Relaxed structures from a DFT study of Ti at the coincidence interface of Mo(110) with Si-terminated 3C-SiC(111)

They can include metastable forms and reference structures, such as a clean host or a free molecule. Learned potentials proposed many of the starting structures, and made any amorphous part.

A periodic cell (C40Mo69Si40Ti), relaxed in r2SCAN with the first 32 atoms held:
150
Lattice="-2.7286 7.7175 0 -10.9142 0 0 0.1092 -0.5503 23.1472" pbc="T T T"
Si -10.949 0.038 20.033
Si -5.492 0.038 20.033
Si -10.917 6.227 20.016
Si -5.46 6.227 20.016
Si -8.182 1.572 20.094
Si -2.725 1.572 20.094
Si -10.912 3.148 20.081
Si -5.455 3.148 20.081
Si -8.202 4.701 20.083
Si -2.745 4.701 20.083
C -7.278 0.025 20.551
C -1.821 0.025 20.551
C -10.006 4.699 20.576
C -4.549 4.699 20.576
C -12.711 6.24 20.667
C -7.254 6.24 20.667
C -10.028 1.592 20.796
C -4.571 1.592 20.796
C -7.26 3.145 20.77
C -1.803 3.145 20.77
Mo -10.318 -0.107 22.623
Mo -4.861 -0.107 22.623
Mo -8.581 2.448 22.64
Mo -3.124 2.448 22.64
Mo -12.339 5.031 22.587
Mo -6.882 5.031 22.587
Mo -7.63 -0.115 22.688
Mo -2.173 -0.115 22.688
Mo -11.343 2.441 22.689
Mo -5.886 2.441 22.689
Mo -9.587 5.02 22.696
Mo -4.13 5.02 22.696
Mo -9.613 1.71 1.722
Mo -6.875 1.726 1.684
Mo -4.153 1.709 1.723
Mo -1.418 1.727 1.683
Mo -10.555 4.277 1.676
Mo -7.821 4.294 1.713
Mo -5.097 4.276 1.674
Mo -2.363 4.295 1.713
Mo -11.463 6.846 1.712
Mo -6.006 6.847 1.717
Mo -8.702 6.864 1.726
Mo -3.246 6.864 1.726
Mo -10.545 0.432 3.924
Mo -7.813 0.424 3.948
Mo -5.093 0.43 3.93
Mo -11.45 2.999 3.93
Mo -8.716 3.002 3.919
Mo -5.994 2.999 3.934
Mo -3.26 3.002 3.919
Mo -12.354 5.571 3.939
Mo -9.631 5.584 3.942
Mo -6.892 5.568 3.932
Mo -4.171 5.581 3.945
Mo -2.353 0.42 3.954
Mo -9.652 1.717 6.15
Mo -1.454 1.719 6.148
Mo -10.521 4.278 6.146
Mo -5.068 4.272 6.143
Mo -2.353 4.271 6.148
Mo -11.468 6.865 6.146
Mo -6.013 6.869 6.137
Mo -6.912 1.72 6.152
Mo -4.188 1.719 6.151
Mo -7.82 4.279 6.152
Mo -3.274 6.845 6.176
Mo -8.722 6.857 6.152
Mo -10.614 0.422 8.425
Mo -5.161 0.403 8.423
Mo -7.927 0.466 8.39
Mo -2.454 0.482 8.397
Mo -11.409 2.993 8.399
Mo -8.741 3.01 8.415
Mo -5.968 2.974 8.393
Mo -3.285 3.007 8.414
Mo -12.299 5.489 8.386
Mo -6.846 5.487 8.376
Mo -9.584 5.624 8.408
Mo -4.115 5.645 8.367
Mo -7.101 -0.055 10.643
Mo -9.932 1.643 10.625
Mo -4.49 1.608 10.633
Mo -1.872 3.131 10.624
Mo -7.344 3.164 10.635
Mo -10.203 4.614 10.611
Ti -4.717 4.606 10.592
Mo -12.86 6.321 10.631
Mo -7.447 6.292 10.625
Mo -1.656 -0.067 10.653
Si -8.213 1.578 12.529
Si -2.76 1.588 12.528
Si -10.969 3.127 12.531
Si -5.519 3.112 12.527
Si -8.244 4.683 12.51
Si -2.779 4.688 12.505
Si -10.957 6.224 12.524
Si -5.515 6.234 12.522
Si -5.484 0.05 12.568
Si -10.94 0.054 12.566
C -10.033 1.593 13.146
C -4.575 1.589 13.149
C -7.318 3.129 13.146
C -1.855 3.137 13.146
C -10.046 4.672 13.142
C -4.595 4.672 13.113
C -7.304 0.046 13.162
C -1.85 0.052 13.16
C -12.76 6.222 13.163
C -7.314 6.218 13.168
Si -7.304 0.045 15.049
Si -1.847 0.045 15.046
Si -10.031 1.594 15.043
Si -4.575 1.591 15.044
Si -7.31 3.132 15.038
Si -1.851 3.133 15.038
Si -10.035 4.676 15.037
Si -4.579 4.675 15.021
Si -12.756 6.217 15.046
Si -7.301 6.216 15.05
C -9.115 0.053 15.641
C -3.657 0.052 15.642
C -6.391 1.591 15.648
C -0.933 1.59 15.648
C -9.12 3.136 15.649
C -3.663 3.137 15.644
C -11.844 4.668 15.641
C -6.386 4.667 15.637
C -9.113 6.217 15.646
C -3.655 6.215 15.639
Si -9.108 0.05 17.541
Si -3.65 0.05 17.541
Si -11.839 4.672 17.542
Si -6.38 4.672 17.54
Si -9.112 6.214 17.55
Si -3.655 6.213 17.546
Si -6.389 1.593 17.556
Si -0.932 1.593 17.556
Si -9.115 3.139 17.56
Si -3.659 3.14 17.557
C -10.911 0.051 18.143
C -5.453 0.051 18.144
C -10.931 6.218 18.115
C -5.473 6.218 18.114
C -8.208 1.604 18.175
C -2.751 1.605 18.173
C -10.931 3.123 18.171
C -5.474 3.123 18.17
C -8.179 4.673 18.163
C -2.723 4.673 18.162

A periodic cell (C40Mo69Si40Ti), relaxed in r2SCAN with the first 32 atoms held:
150
Lattice="-2.7286 7.7175 0 -10.9142 0 0 0.1092 -0.5503 23.1472" pbc="T T T"
Si -10.949 0.038 20.033
Si -5.492 0.038 20.033
Si -10.917 6.227 20.016
Si -5.46 6.227 20.016
Si -8.182 1.572 20.094
Si -2.725 1.572 20.094
Si -10.912 3.148 20.081
Si -5.455 3.148 20.081
Si -8.202 4.701 20.083
Si -2.745 4.701 20.083
C -7.278 0.025 20.551
C -1.821 0.025 20.551
C -10.006 4.699 20.576
C -4.549 4.699 20.576
C -12.711 6.24 20.667
C -7.254 6.24 20.667
C -10.028 1.592 20.796
C -4.571 1.592 20.796
C -7.26 3.145 20.77
C -1.803 3.145 20.77
Mo -10.318 -0.107 22.623
Mo -4.861 -0.107 22.623
Mo -8.581 2.448 22.64
Mo -3.124 2.448 22.64
Mo -12.339 5.031 22.587
Mo -6.882 5.031 22.587
Mo -7.63 -0.115 22.688
Mo -2.173 -0.115 22.688
Mo -11.343 2.441 22.689
Mo -5.886 2.441 22.689
Mo -9.587 5.02 22.696
Mo -4.13 5.02 22.696
Mo -9.603 1.71 1.722
Mo -6.866 1.726 1.684
Mo -4.143 1.711 1.721
Mo -1.408 1.727 1.686
Mo -10.545 4.276 1.674
Mo -7.811 4.295 1.712
Mo -5.087 4.275 1.674
Mo -2.354 4.297 1.715
Mo -11.454 6.846 1.716
Mo -5.994 6.847 1.716
Mo -8.693 6.864 1.726
Mo -3.237 6.864 1.726
Mo -10.53 0.427 3.933
Mo -7.796 0.421 3.946
Mo -5.071 0.426 3.928
Mo -11.435 2.999 3.931
Mo -8.702 3.001 3.92
Mo -5.974 2.999 3.932
Mo -3.243 3 3.921
Mo -12.333 5.564 3.934
Mo -9.611 5.579 3.944
Mo -6.873 5.566 3.928
Mo -4.153 5.582 3.948
Mo -2.339 0.424 3.953
Mo -9.635 1.724 6.149
Mo -6.884 1.719 6.138
Mo -5.043 4.276 6.149
Mo -8.68 6.843 6.142
Mo -11.437 6.861 6.143
Mo -5.978 6.863 6.143
Mo -4.176 1.722 6.156
Mo -1.424 1.72 6.153
Mo -10.498 4.278 6.155
Mo -7.786 4.271 6.157
Mo -2.331 4.277 6.164
Mo -3.237 6.856 6.159
Mo -7.846 0.471 8.282
Mo -10.576 0.399 8.437
Mo -5.121 0.395 8.405
Mo -2.428 0.46 8.37
Mo -11.39 2.977 8.424
Mo -8.706 2.991 8.42
Mo -5.93 2.971 8.43
Mo -3.249 3.005 8.418
Mo -12.253 5.502 8.412
Mo -6.811 5.478 8.399
Mo -9.532 5.607 8.407
Mo -4.09 5.618 8.411
Ti -7.225 -0.068 10.611
Mo -1.641 -0.047 10.632
Mo -9.977 1.643 10.629
Mo -4.501 1.655 10.629
Mo -7.356 3.242 10.635
Mo -1.898 3.184 10.639
Mo -10.188 4.62 10.618
Mo -4.752 4.632 10.614
Mo -12.982 6.226 10.649
Mo -7.441 6.315 10.65
Si -5.503 0.069 12.545
Si -8.251 1.612 12.517
Si -2.779 1.59 12.528
Si -11.003 3.135 12.533
Si -5.548 3.134 12.525
Si -8.283 4.712 12.518
Si -2.831 4.678 12.539
Si -11.013 6.206 12.522
Si -5.525 6.236 12.517
Si -10.958 0.059 12.566
C -7.339 0.055 13.109
C -10.061 1.605 13.148
C -4.601 1.608 13.144
C -7.349 3.155 13.144
C -4.629 4.677 13.15
C -1.869 0.056 13.159
C -1.887 3.139 13.155
C -10.081 4.677 13.151
C -12.803 6.217 13.174
C -7.333 6.239 13.158
Si -7.323 0.05 15.02
Si -1.864 0.051 15.048
Si -10.05 1.599 15.043
Si -4.592 1.602 15.039
Si -7.329 3.143 15.035
Si -1.87 3.137 15.045
Si -10.053 4.679 15.041
Si -4.6 4.682 15.041
Si -7.316 6.226 15.042
Si -12.778 6.219 15.053
C -9.129 0.057 15.634
C -3.674 0.06 15.639
C -6.41 1.595 15.636
C -11.861 4.673 15.645
C -6.406 4.676 15.641
C -9.129 6.226 15.635
C -3.674 6.222 15.648
C -0.95 1.595 15.651
C -9.136 3.141 15.651
C -3.68 3.142 15.652
Si -9.115 0.053 17.537
Si -3.66 0.054 17.54
Si -6.4 1.595 17.55
Si -11.848 4.675 17.545
Si -6.393 4.677 17.542
Si -9.122 6.22 17.544
Si -0.941 1.596 17.558
Si -9.125 3.142 17.56
Si -3.669 3.142 17.561
Si -3.665 6.218 17.551
C -10.917 0.054 18.142
C -5.462 0.055 18.141
C -10.938 6.221 18.113
C -5.483 6.221 18.115
C -8.216 1.606 18.173
C -2.76 1.607 18.175
C -10.939 3.126 18.172
C -5.484 3.125 18.169
C -8.19 4.677 18.161
C -2.732 4.676 18.164

A periodic cell (C40Mo69Si40Ti), relaxed in r2SCAN with the first 32 atoms held:
150
Lattice="-2.7286 7.7175 0 -10.9142 0 0 0.1092 -0.5503 23.1472" pbc="T T T"
Si -10.949 0.038 20.033
Si -5.492 0.038 20.033
Si -10.917 6.227 20.016
Si -5.46 6.227 20.016
Si -8.182 1.572 20.094
Si -2.725 1.572 20.094
Si -10.912 3.148 20.081
Si -5.455 3.148 20.081
Si -8.202 4.701 20.083
Si -2.745 4.701 20.083
C -7.278 0.025 20.551
C -1.821 0.025 20.551
C -10.006 4.699 20.576
C -4.549 4.699 20.576
C -12.711 6.24 20.667
C -7.254 6.24 20.667
C -10.028 1.592 20.796
C -4.571 1.592 20.796
C -7.26 3.145 20.77
C -1.803 3.145 20.77
Mo -10.318 -0.107 22.623
Mo -4.861 -0.107 22.623
Mo -8.581 2.448 22.64
Mo -3.124 2.448 22.64
Mo -12.339 5.031 22.587
Mo -6.882 5.031 22.587
Mo -7.63 -0.115 22.688
Mo -2.173 -0.115 22.688
Mo -11.343 2.441 22.689
Mo -5.886 2.441 22.689
Mo -9.587 5.02 22.696
Mo -4.13 5.02 22.696
Mo -9.61 1.712 1.723
Mo -6.874 1.727 1.684
Mo -4.153 1.712 1.722
Mo -1.417 1.727 1.686
Mo -10.554 4.278 1.674
Mo -7.819 4.297 1.713
Mo -5.096 4.279 1.674
Mo -2.362 4.296 1.714
Mo -11.463 6.847 1.717
Mo -6.004 6.848 1.716
Mo -8.702 6.866 1.726
Mo -3.244 6.867 1.727
Mo -10.548 0.428 3.931
Mo -7.814 0.426 3.949
Mo -5.09 0.431 3.928
Mo -11.451 3.001 3.934
Mo -8.719 3.002 3.917
Mo -5.993 3.002 3.933
Mo -3.261 3.004 3.919
Mo -12.347 5.569 3.936
Mo -9.628 5.582 3.945
Mo -6.892 5.57 3.929
Mo -4.171 5.584 3.946
Mo -2.357 0.426 3.952
Mo -6.912 1.724 6.144
Mo -1.453 1.722 6.15
Mo -5.061 4.281 6.146
Mo -11.463 6.865 6.144
Mo -8.727 6.863 6.15
Mo -6.001 6.871 6.138
Mo -9.649 1.725 6.154
Mo -4.193 1.723 6.157
Mo -10.514 4.278 6.151
Mo -7.812 4.281 6.16
Mo -2.361 4.278 6.162
Mo -3.263 6.858 6.157
Mo -6.853 5.477 8.331
Mo -10.618 0.407 8.425
Mo -5.171 0.411 8.411
Mo -7.914 0.476 8.376
Mo -2.473 0.465 8.397
Mo -11.417 2.978 8.415
Mo -8.739 3 8.425
Mo -5.959 2.982 8.413
Mo -3.281 3.011 8.416
Mo -12.297 5.491 8.387
Mo -9.574 5.624 8.408
Mo -4.125 5.628 8.414
Mo -7.128 -0.081 10.642
Mo -1.631 -0.028 10.645
Mo -9.931 1.61 10.629
Mo -4.5 1.633 10.634
Mo -7.344 3.189 10.638
Mo -1.881 3.173 10.633
Mo -10.209 4.601 10.607
Mo -4.715 4.6 10.613
Mo -12.919 6.27 10.636
Ti -7.372 6.286 10.635
Si -8.215 1.578 12.526
Si -2.766 1.576 12.521
Si -10.975 3.117 12.53
Si -5.522 3.136 12.529
Si -8.262 4.667 12.514
Si -2.792 4.676 12.524
Si -10.962 6.214 12.519
Si -5.479 6.222 12.522
Si -10.935 0.05 12.572
Si -5.499 0.066 12.552
C -10.031 1.591 13.147
C -4.584 1.601 13.143
C -7.32 3.129 13.149
C -1.861 3.125 13.147
C -10.058 4.663 13.148
C -7.309 6.221 13.115
C -7.313 0.043 13.157
C -1.843 0.048 13.164
C -4.588 4.67 13.151
C -12.765 6.214 13.165
Si -7.308 0.043 15.044
Si -1.846 0.046 15.049
Si -10.032 1.592 15.045
Si -4.578 1.595 15.039
Si -7.311 3.13 15.039
Si -1.853 3.13 15.04
Si -10.04 4.672 15.039
Si -4.578 4.674 15.041
Si -12.757 6.214 15.049
Si -7.301 6.217 15.021
C -9.116 0.051 15.642
C -3.661 0.051 15.632
C -6.393 1.588 15.646
C -11.847 4.666 15.643
C -6.39 4.67 15.634
C -9.111 6.215 15.635
C -3.656 6.216 15.646
C -0.934 1.59 15.651
C -9.121 3.134 15.65
C -3.664 3.134 15.65
Si -9.108 0.049 17.541
Si -3.652 0.048 17.536
Si -11.84 4.671 17.544
Si -6.384 4.674 17.538
Si -9.11 6.214 17.544
Si -3.655 6.214 17.55
Si -6.39 1.592 17.555
Si -0.932 1.593 17.557
Si -9.116 3.138 17.561
Si -3.659 3.138 17.56
C -10.911 0.051 18.144
C -5.454 0.05 18.142
C -10.929 6.217 18.113
C -5.475 6.218 18.113
C -8.209 1.603 18.174
C -2.752 1.602 18.173
C -10.932 3.123 18.172
C -5.476 3.124 18.169
C -8.181 4.673 18.162
C -2.724 4.672 18.164

A periodic cell (C40Mo69Si40Ti), relaxed in r2SCAN with the first 32 atoms held:
150
Lattice="-2.7286 7.7175 0 -10.9142 0 0 0.1092 -0.5503 23.1472" pbc="T T T"
Si -10.949 0.038 20.033
Si -5.492 0.038 20.033
Si -10.917 6.227 20.016
Si -5.46 6.227 20.016
Si -8.182 1.572 20.094
Si -2.725 1.572 20.094
Si -10.912 3.148 20.081
Si -5.455 3.148 20.081
Si -8.202 4.701 20.083
Si -2.745 4.701 20.083
C -7.278 0.025 20.551
C -1.821 0.025 20.551
C -10.006 4.699 20.576
C -4.549 4.699 20.576
C -12.711 6.24 20.667
C -7.254 6.24 20.667
C -10.028 1.592 20.796
C -4.571 1.592 20.796
C -7.26 3.145 20.77
C -1.803 3.145 20.77
Mo -10.318 -0.107 22.623
Mo -4.861 -0.107 22.623
Mo -8.581 2.448 22.64
Mo -3.124 2.448 22.64
Mo -12.339 5.031 22.587
Mo -6.882 5.031 22.587
Mo -7.63 -0.115 22.688
Mo -2.173 -0.115 22.688
Mo -11.343 2.441 22.689
Mo -5.886 2.441 22.689
Mo -9.587 5.02 22.696
Mo -4.13 5.02 22.696
Mo -9.606 1.713 1.723
Mo -6.87 1.728 1.684
Mo -4.149 1.714 1.72
Mo -1.411 1.73 1.684
Mo -10.548 4.28 1.673
Mo -7.815 4.297 1.711
Mo -5.093 4.279 1.674
Mo -2.357 4.297 1.713
Mo -11.458 6.848 1.713
Mo -5.999 6.849 1.717
Mo -8.696 6.868 1.724
Mo -3.24 6.867 1.725
Mo -10.535 0.43 3.927
Mo -5.081 0.433 3.929
Mo -2.346 0.426 3.948
Mo -11.445 3.002 3.933
Mo -8.71 3.006 3.916
Mo -5.984 3.005 3.93
Mo -3.251 3.006 3.919
Mo -12.338 5.571 3.932
Mo -9.621 5.582 3.939
Mo -6.885 5.574 3.932
Mo -4.157 5.584 3.944
Mo -7.799 0.425 3.952
Mo -6.904 1.731 6.134
Mo -4.175 1.731 6.145
Mo -1.432 1.724 6.138
Mo -10.503 4.286 6.147
Mo -5.057 4.285 6.143
Mo -11.443 6.869 6.144
Mo -5.981 6.866 6.136
Mo -9.64 1.726 6.152
Mo -7.801 4.285 6.156
Mo -2.344 4.279 6.166
Mo -8.696 6.869 6.167
Mo -3.247 6.857 6.153
Mo -10.595 0.408 8.425
Mo -5.147 0.402 8.372
Mo -7.895 0.479 8.366
Mo -2.431 0.48 8.371
Mo -11.396 2.985 8.415
Mo -8.72 3 8.414
Mo -5.945 2.991 8.397
Mo -3.26 3.018 8.4
Mo -12.268 5.5 8.389
Mo -6.821 5.491 8.398
Mo -9.561 5.614 8.411
Mo -4.097 5.63 8.414
Mo -7.142 -0.112 10.636
Mo -1.676 -0.094 10.633
Mo -9.943 1.618 10.63
Ti -4.478 1.624 10.605
Mo -7.365 3.225 10.624
Mo -1.875 3.159 10.64
Mo -10.217 4.591 10.605
Mo -4.731 4.619 10.622
Mo -12.95 6.254 10.638
Mo -7.457 6.29 10.64
Si -8.218 1.581 12.513
Si -2.752 1.578 12.537
Si -10.981 3.117 12.531
Si -5.536 3.138 12.527
Si -8.271 4.687 12.528
Si -2.819 4.672 12.52
Si -10.988 6.211 12.525
Si -5.53 6.233 12.519
Si -10.956 0.047 12.564
Si -5.509 0.05 12.563
C -10.041 1.586 13.141
C -4.588 1.596 13.122
C -7.334 3.135 13.147
C -10.069 4.666 13.146
C -4.618 4.677 13.147
C -7.328 0.039 13.156
C -1.858 0.043 13.171
C -1.868 3.134 13.151
C -12.787 6.209 13.162
C -7.332 6.22 13.167
Si -7.317 0.043 15.044
Si -10.04 1.59 15.04
Si -4.585 1.594 15.03
Si -7.321 3.132 15.038
Si -1.86 3.133 15.042
Si -10.047 4.673 15.041
Si -4.591 4.677 15.038
Si -12.769 6.213 15.048
Si -7.311 6.216 15.049
Si -1.855 0.042 15.053
C -9.125 0.05 15.64
C -3.668 0.053 15.639
C -6.401 1.589 15.643
C -0.942 1.589 15.649
C -9.13 3.134 15.65
C -3.673 3.136 15.646
C -11.854 4.667 15.644
C -6.398 4.667 15.642
C -9.123 6.215 15.645
C -3.664 6.214 15.649
Si -9.113 0.049 17.54
Si -3.656 0.05 17.539
Si -11.845 4.672 17.545
Si -6.388 4.672 17.543
Si -9.118 6.214 17.549
Si -6.394 1.592 17.553
Si -0.937 1.593 17.556
Si -9.121 3.138 17.56
Si -3.665 3.138 17.558
Si -3.66 6.213 17.551
C -10.915 0.051 18.144
C -5.458 0.051 18.143
C -10.936 6.217 18.115
C -5.479 6.218 18.114
C -8.213 1.603 18.174
C -2.756 1.604 18.174
C -10.936 3.123 18.172
C -5.479 3.122 18.17
C -8.186 4.672 18.163
C -2.728 4.672 18.164

A periodic cell (C40Mo69Si40Ti), relaxed in r2SCAN with the first 32 atoms held:
150
Lattice="-2.7286 7.7175 0 -10.9142 0 0 0.1092 -0.5503 23.1472" pbc="T T T"
Si -10.949 0.038 20.033
Si -5.492 0.038 20.033
Si -10.917 6.227 20.016
Si -5.46 6.227 20.016
Si -8.182 1.572 20.094
Si -2.725 1.572 20.094
Si -10.912 3.148 20.081
Si -5.455 3.148 20.081
Si -8.202 4.701 20.083
Si -2.745 4.701 20.083
C -7.278 0.025 20.551
C -1.821 0.025 20.551
C -10.006 4.699 20.576
C -4.549 4.699 20.576
C -12.711 6.24 20.667
C -7.254 6.24 20.667
C -10.028 1.592 20.796
C -4.571 1.592 20.796
C -7.26 3.145 20.77
C -1.803 3.145 20.77
Mo -10.318 -0.107 22.623
Mo -4.861 -0.107 22.623
Mo -8.581 2.448 22.64
Mo -3.124 2.448 22.64
Mo -12.339 5.031 22.587
Mo -6.882 5.031 22.587
Mo -7.63 -0.115 22.688
Mo -2.173 -0.115 22.688
Mo -11.343 2.441 22.689
Mo -5.886 2.441 22.689
Mo -9.587 5.02 22.696
Mo -4.13 5.02 22.696
Mo -9.609 1.713 1.721
Mo -6.873 1.729 1.684
Mo -4.151 1.713 1.72
Mo -1.415 1.729 1.683
Mo -10.552 4.28 1.674
Mo -7.817 4.299 1.712
Mo -5.094 4.28 1.674
Mo -2.361 4.297 1.713
Mo -11.461 6.848 1.714
Mo -8.7 6.867 1.726
Mo -6.001 6.85 1.715
Mo -3.243 6.868 1.729
Mo -10.544 0.435 3.927
Mo -5.082 0.434 3.926
Mo -11.446 3.004 3.933
Mo -8.714 3.009 3.916
Mo -5.987 3.005 3.928
Mo -3.254 3.009 3.92
Mo -12.344 5.575 3.933
Mo -9.625 5.59 3.941
Mo -6.883 5.573 3.934
Mo -4.164 5.589 3.944
Mo -7.812 0.433 3.952
Mo -2.351 0.429 3.951
Mo -6.899 1.725 6.132
Mo -4.181 1.727 6.149
Mo -10.517 4.294 6.141
Mo -7.809 4.295 6.141
Mo -11.452 6.878 6.146
Mo -5.997 6.875 6.145
Mo -9.642 1.739 6.163
Mo -1.444 1.732 6.152
Mo -5.054 4.283 6.15
Mo -2.347 4.287 6.161
Mo -8.713 6.866 6.153
Mo -3.254 6.867 6.162
Mo -10.61 0.405 8.435
Mo -5.166 0.431 8.422
Mo -7.899 0.496 8.384
Mo -2.454 0.489 8.392
Mo -11.405 2.997 8.416
Mo -8.742 3.007 8.362
Mo -5.948 3.023 8.357
Mo -3.275 3.025 8.421
Mo -12.274 5.506 8.39
Mo -6.825 5.51 8.377
Mo -9.552 5.626 8.409
Mo -4.105 5.643 8.417
Mo -7.157 -0.142 10.645
Mo -9.95 1.607 10.629
Mo -4.471 1.604 10.62
Ti -7.32 3.14 10.619
Mo -1.87 3.141 10.629
Mo -10.201 4.601 10.611
Mo -4.714 4.601 10.616
Mo -12.934 6.236 10.644
Mo -7.413 6.335 10.626
Mo -1.656 -0.033 10.65
Si -8.235 1.556 12.524
Si -2.76 1.571 12.535
Si -10.972 3.112 12.528
Si -5.506 3.122 12.527
Si -8.267 4.703 12.505
Si -2.801 4.664 12.525
Si -10.986 6.206 12.533
Si -5.513 6.212 12.512
Si -10.95 0.036 12.568
Si -5.503 0.057 12.555
C -10.044 1.576 13.15
C -4.582 1.588 13.146
C -7.328 3.126 13.102
C -10.062 4.662 13.144
C -4.599 4.665 13.146
C -7.322 0.03 13.162
C -1.857 0.032 13.163
C -1.861 3.121 13.15
C -12.779 6.202 13.17
C -7.321 6.224 13.159
Si -7.312 0.036 15.047
Si -1.853 0.038 15.049
Si -10.039 1.585 15.044
Si -4.58 1.587 15.042
Si -7.316 3.128 15.015
Si -1.856 3.125 15.042
Si -10.042 4.669 15.039
Si -4.584 4.671 15.038
Si -7.305 6.215 15.044
Si -12.764 6.207 15.053
C -9.121 0.045 15.642
C -3.663 0.049 15.643
C -6.399 1.586 15.639
C -9.123 3.13 15.643
C -3.668 3.13 15.649
C -11.849 4.661 15.644
C -6.395 4.663 15.633
C -9.117 6.21 15.644
C -3.661 6.21 15.648
C -0.939 1.583 15.651
Si -9.111 0.046 17.542
Si -3.654 0.047 17.541
Si -11.841 4.668 17.544
Si -6.387 4.668 17.538
Si -9.114 6.211 17.548
Si -6.394 1.591 17.551
Si -0.935 1.589 17.558
Si -9.117 3.135 17.557
Si -3.662 3.136 17.56
Si -3.658 6.21 17.551
C -10.913 0.048 18.144
C -5.457 0.049 18.142
C -10.933 6.215 18.115
C -5.477 6.214 18.113
C -8.211 1.601 18.173
C -2.754 1.601 18.175
C -10.933 3.12 18.171
C -5.478 3.12 18.169
C -8.183 4.67 18.162
C -2.726 4.67 18.164

A periodic cell (C40Mo69Si40Ti), relaxed in r2SCAN with the first 32 atoms held:
150
Lattice="-2.7286 7.7175 0 -10.9142 0 0 0.1092 -0.5503 23.1472" pbc="T T T"
Si -10.949 0.038 20.033
Si -5.492 0.038 20.033
Si -10.917 6.227 20.016
Si -5.46 6.227 20.016
Si -8.182 1.572 20.094
Si -2.725 1.572 20.094
Si -10.912 3.148 20.081
Si -5.455 3.148 20.081
Si -8.202 4.701 20.083
Si -2.745 4.701 20.083
C -7.278 0.025 20.551
C -1.821 0.025 20.551
C -10.006 4.699 20.576
C -4.549 4.699 20.576
C -12.711 6.24 20.667
C -7.254 6.24 20.667
C -10.028 1.592 20.796
C -4.571 1.592 20.796
C -7.26 3.145 20.77
C -1.803 3.145 20.77
Mo -10.318 -0.107 22.623
Mo -4.861 -0.107 22.623
Mo -8.581 2.448 22.64
Mo -3.124 2.448 22.64
Mo -12.339 5.031 22.587
Mo -6.882 5.031 22.587
Mo -7.63 -0.115 22.688
Mo -2.173 -0.115 22.688
Mo -11.343 2.441 22.689
Mo -5.886 2.441 22.689
Mo -9.587 5.02 22.696
Mo -4.13 5.02 22.696
Mo -9.611 1.706 1.723
Mo -6.874 1.723 1.685
Mo -4.154 1.707 1.725
Mo -1.417 1.722 1.687
Mo -10.553 4.273 1.675
Mo -7.819 4.291 1.716
Mo -5.096 4.274 1.677
Mo -2.363 4.291 1.714
Mo -11.463 6.842 1.717
Mo -6.005 6.843 1.716
Mo -8.702 6.861 1.727
Mo -3.245 6.859 1.728
Mo -10.546 0.419 3.931
Mo -5.088 0.422 3.932
Mo -11.451 2.991 3.933
Mo -8.717 2.994 3.92
Mo -5.992 2.994 3.938
Mo -3.256 2.994 3.917
Mo -12.347 5.56 3.935
Mo -9.629 5.575 3.945
Mo -6.893 5.564 3.933
Mo -4.169 5.574 3.944
Mo -7.813 0.419 3.95
Mo -2.356 0.416 3.951
Mo -6.913 1.705 6.145
Mo -1.448 1.71 6.142
Mo -10.518 4.268 6.146
Mo -5.061 4.265 6.142
Mo -11.46 6.854 6.147
Mo -9.65 1.711 6.153
Mo -4.195 1.71 6.152
Mo -7.817 4.266 6.157
Mo -2.362 4.266 6.168
Mo -8.723 6.849 6.151
Mo -5.998 6.849 6.154
Mo -3.263 6.842 6.157
Mo -10.625 0.395 8.422
Mo -5.169 0.394 8.426
Mo -7.917 0.461 8.385
Mo -2.464 0.469 8.38
Mo -11.413 2.965 8.415
Mo -8.742 2.99 8.413
Mo -5.948 2.974 8.407
Mo -3.271 2.976 8.407
Mo -12.265 5.476 8.401
Mo -6.85 5.468 8.377
Mo -9.568 5.61 8.406
Ti -4.091 5.613 8.437
Mo -7.105 -0.077 10.639
Mo -1.655 -0.033 10.619
Mo -9.951 1.636 10.628
Mo -4.483 1.621 10.624
Mo -7.348 3.186 10.617
Mo -1.888 3.232 10.624
Mo -10.181 4.619 10.615
Mo -4.785 4.573 10.627
Mo -12.873 6.3 10.63
Mo -7.421 6.286 10.622
Si -8.219 1.59 12.521
Si -2.757 1.593 12.517
Si -10.979 3.138 12.527
Si -5.518 3.138 12.525
Si -8.253 4.692 12.513
Si -2.807 4.698 12.515
Si -10.972 6.229 12.52
Si -5.509 6.235 12.515
Si -10.951 0.061 12.56
Si -5.485 0.058 12.559
C -10.04 1.603 13.139
C -4.58 1.602 13.138
C -7.32 3.14 13.142
C -1.866 3.146 13.141
C -10.055 4.68 13.142
C -4.6 4.685 13.147
C -7.311 0.053 13.152
C -1.854 0.057 13.16
C -12.776 6.23 13.163
C -7.314 6.227 13.162
Si -7.308 0.05 15.042
Si -1.852 0.051 15.046
Si -10.036 1.599 15.038
Si -4.578 1.599 15.037
Si -7.312 3.137 15.036
Si -1.856 3.139 15.035
Si -10.039 4.682 15.036
Si -4.582 4.682 15.037
Si -12.762 6.222 15.046
Si -7.303 6.221 15.046
C -9.118 0.059 15.638
C -3.662 0.058 15.64
C -6.394 1.594 15.644
C -0.937 1.597 15.645
C -9.123 3.141 15.646
C -3.666 3.141 15.647
C -11.848 4.673 15.639
C -6.391 4.672 15.641
C -9.115 6.222 15.643
C -3.659 6.223 15.645
Si -9.109 0.053 17.539
Si -3.653 0.053 17.54
Si -11.841 4.675 17.541
Si -6.384 4.675 17.542
Si -9.114 6.218 17.547
Si -3.656 6.218 17.549
Si -6.391 1.596 17.554
Si -0.934 1.597 17.554
Si -9.117 3.142 17.559
Si -3.66 3.142 17.558
C -10.912 0.054 18.143
C -5.455 0.054 18.143
C -10.932 6.221 18.113
C -5.475 6.221 18.114
C -8.21 1.607 18.174
C -2.753 1.607 18.174
C -10.933 3.126 18.171
C -5.476 3.125 18.17
C -8.182 4.676 18.163
C -2.725 4.676 18.163
